Relaxed crystal structures

Li2SrGeO4 (I-42m), relaxed in PBE:
{"group": "I-42m", "cell": {"a": 5.304, "c": 6.897}, "sites": [["Ge", "2a", 0, 0, 0], ["Sr", "2b", 0, 0, 0.5], ["Li", "4d", 0, 0.5, 0.25], ["O", "8i", 0.1945, 0.1945, 0.1501]]}

Lu2Ge2O7 (C2/m), relaxed in PBE:
{"group": "C2/m", "cell": {"a": 6.919, "b": 9.111, "c": 5.012, "beta": 102.58}, "sites": [["Lu", "4h", 0, 0.3081, 0.5], ["Ge", "4i", 0.2307, 0, 0.9061], ["O", "2a", 0, 0, 0], ["O", "4i", 0.4031, 0, 0.2248], ["O", "8j", 0.2388, 0.1606, 0.7085]]}

SrGe(BO3)2 (R-3), relaxed in PBE:
{"group": "R-3", "cell": {"a": 4.825, "c": 16.649}, "sites": [["Sr", "3a", 0, 0, 0], ["Ge", "3b", 0, 0, 0.5], ["B", "6c", 0, 0, 0.2291], ["O", "18f", 0.2522, -0.0594, 0.2343]]}

LiLaGeO4 (I-4), relaxed in PBE:
{"group": "I-4", "cell": {"a": 5.304, "c": 6.619}, "sites": [["Ge", "2a", 0, 0, 0], ["La", "2b", 0, 0, 0.5], ["Li", "2c", 0, 0.5, 0.25], ["O", "8g", 0.1767, 0.2128, 0.1526]]}

SrGe(BO3)2 (P1), relaxed in PBE:
{"group": "P1", "cell": {"a": 5.171, "b": 5.051, "c": 4.542, "alpha": 92.92, "beta": 95.08, "gamma": 108.84}, "sites": [["Sr", "1a", 0.62, 0.61, 0.62], ["Ge", "1a", 0.251, 0.973, 0.1308], ["B", "1a", 0.0801, 0.3834, 0.8392], ["B", "1a", 0.8461, 0.2025, 0.2893], ["O", "1a", 0.2409, 1.1915, 0.8431], ["O", "1a", 0.8406, 0.3102, 0.9982], ["O", "1a", 0.9328, 0.9414, 0.2782], ["O", "1a", 0.5573, 0.1099, 0.3837], ["O", "1a", 0.2914, 0.6622, 0.9784], ["O", "1a", 0.0165, 0.4226, 0.5224]]}

BaGeB2O6 (P1), relaxed in PBE:
{"group": "P1", "cell": {"a": 5.265, "b": 5.173, "c": 4.602, "alpha": 95.38, "beta": 96.25, "gamma": 107.82}, "sites": [["Ba", "1a", 0.62, 0.61, 0.62], ["Ge", "1a", 0.2493, 0.9514, 0.1252], ["B", "1a", 0.0737, 0.3493, 0.8449], ["B", "1a", 0.8472, 0.175, 0.2841], ["O", "1a", 0.2372, 1.1621, 0.8474], ["O", "1a", 0.8416, 0.2754, 0.9988], ["O", "1a", 0.9375, 0.9209, 0.2637], ["O", "1a", 0.5619, 0.0872, 0.3679], ["O", "1a", 0.2741, 0.6284, 0.995], ["O", "1a", 0.0116, 0.3848, 0.5309]]}

RbGeBO4 (P31c), relaxed in PBE:
{"group": "P31c", "cell": {"a": 5.053, "c": 8.525}, "sites": [["Rb", "2a", 0, 0, 0.25], ["Ge", "2b", "1/3", "2/3", 0.0477], ["B", "2b", "1/3", "2/3", 0.4306], ["O", "2b", "1/3", "2/3", 0.255], ["O", "6c", 0.6226, 0.0349, 0.988]]}

LiScGeO4 (Imma), relaxed in PBE:
{"group": "Imma", "cell": {"a": 5.855, "b": 6.246, "c": 8.247}, "sites": [["Sc", "4a", 0, 0, 0], ["Li", "4d", 0.25, 0.25, 0.75], ["Ge", "4e", 0, 0.25, 0.371], ["O", "8h", 0, 0.0123, 0.2522], ["O", "8i", 0.2475, 0.25, -0.0008]]}
